Relaxed surfaces of La4Cu (I4/m)

Miller indices refer to the conventional cell with roughly a = 9.0 Å, c = 3.7 Å. A slab's termination, or an adsorbate's site, needn't be the most stable one. Unless it was free, the lattice is the bulk crystal's, which may come from another functional.

A (110) slab (2 Cu and 8 La atoms), relaxed in PBEsol:
10
Lattice="3.6819 0 0 1.841 6.3405 0 0 0 26.3107" pbc="T T F"
La 3.682 1.174 7.968
La 1.841 4.162 8.806
Cu 3.682 6.335 9.993
La 3.682 2.175 11.183
La 1.841 5.138 12.168
La 1.841 1.202 14.142
La 3.682 4.165 15.127
Cu 3.682 0.005 16.318
La 1.841 2.179 17.505
La 3.682 5.167 18.342

A (310) slab (6 Cu and 24 La atoms), relaxed in PBEsol:
30
Lattice="3.6819 0 0 1.841 14.1778 0 0 0 30.5427" pbc="T T F"
La 3.682 3.15 8.06
La 3.683 7.602 8.202
La 1.84 10.733 8.212
La 3.68 14.038 8.378
Cu 1.841 5.319 8.797
Cu 1.84 14.102 10.669
La 1.839 2.373 10.981
La 3.682 5.412 11.015
La 3.683 11.614 10.992
La 1.838 8.519 11.204
La 3.682 14.119 13.312
Cu 3.681 8.648 13.685
La 1.841 6.181 13.815
La 1.84 11.024 14.081
La 3.681 2.927 14.232
La 1.842 8.415 16.311
La 3.683 0.318 16.462
La 3.682 5.162 16.728
Cu 1.842 2.694 16.858
La 3.682 11.402 17.231
La 3.684 2.823 19.339
La 1.84 5.93 19.528
La 3.684 8.969 19.562
La 3.681 13.906 19.551
Cu 1.841 11.418 19.874
Cu 3.681 6.024 21.746
La 3.684 11.482 22.165
La 3.683 0.61 22.331
La 1.84 3.74 22.341
La 1.841 8.192 22.482

A (210) slab (6 Cu and 24 La atoms), relaxed in PBEsol with the first 10 atoms held:
30
Lattice="3.6819 0 0 0 20.0505 0 0 0 26.5725" pbc="T T F"
La 0 3.582 11.83
La 1.841 0.454 11.855
Cu 1.841 6.015 12.284
La 0 8.449 12.737
La 1.841 11.577 12.712
La 1.841 17.617 13.835
La 0 14.489 13.86
Cu 0 0 14.289
La 1.841 2.433 14.742
La 0 5.562 14.717
La 0 15.768 7.768
La 1.841 12.557 8.015
La 0 0.118 8.619
Cu 1.841 17.818 8.761
La 1.841 3.069 9.006
La 1.841 9.528 9.826
La 0 6.331 9.865
Cu 0 11.901 10.288
La 1.841 14.428 10.638
La 0 17.51 10.941
La 1.841 8.556 15.632
La 0 11.637 15.935
Cu 1.841 14.165 16.285
La 0 16.537 16.746
La 1.841 19.734 16.707
La 0 2.946 17.567
Cu 0 8.247 17.811
La 1.841 5.897 17.954
La 0 13.509 18.558
La 1.841 10.297 18.805

A (121) slab (6 Cu and 24 La atoms), relaxed in PBEsol:
30
Lattice="6.6024 0 0 1.54 8.2664 0 0 0 29.6476" pbc="T T F"
La 1.255 3.157 7.894
La 4.649 4.442 7.983
La 3.058 7.598 8.217
La 4.959 0.774 8.309
Cu 7.117 6.038 8.454
La 2.254 5.137 10.642
Cu 1.523 8.127 10.628
La 2.578 1.697 10.83
La 5.465 6.612 10.756
La 6.001 3.037 10.927
La 3.173 7.603 13.218
La 5.063 0.631 13.273
Cu 1.029 2.364 13.44
La 3.644 3.936 13.613
La 7.007 5.313 13.726
La 2.676 1.493 15.922
La 6.038 2.87 16.035
Cu 2.051 4.442 16.207
La 4.619 6.175 16.374
La 1.447 7.469 16.43
La 3.681 3.769 18.721
La 7.104 5.109 18.818
La 4.218 0.194 18.891
La 0.826 1.669 19.006
Cu 3.097 6.946 19.019
Cu 2.566 0.768 21.194
La 4.723 6.032 21.339
La 1.562 7.474 21.431
La 5.033 2.364 21.664
La 1.825 3.649 21.753
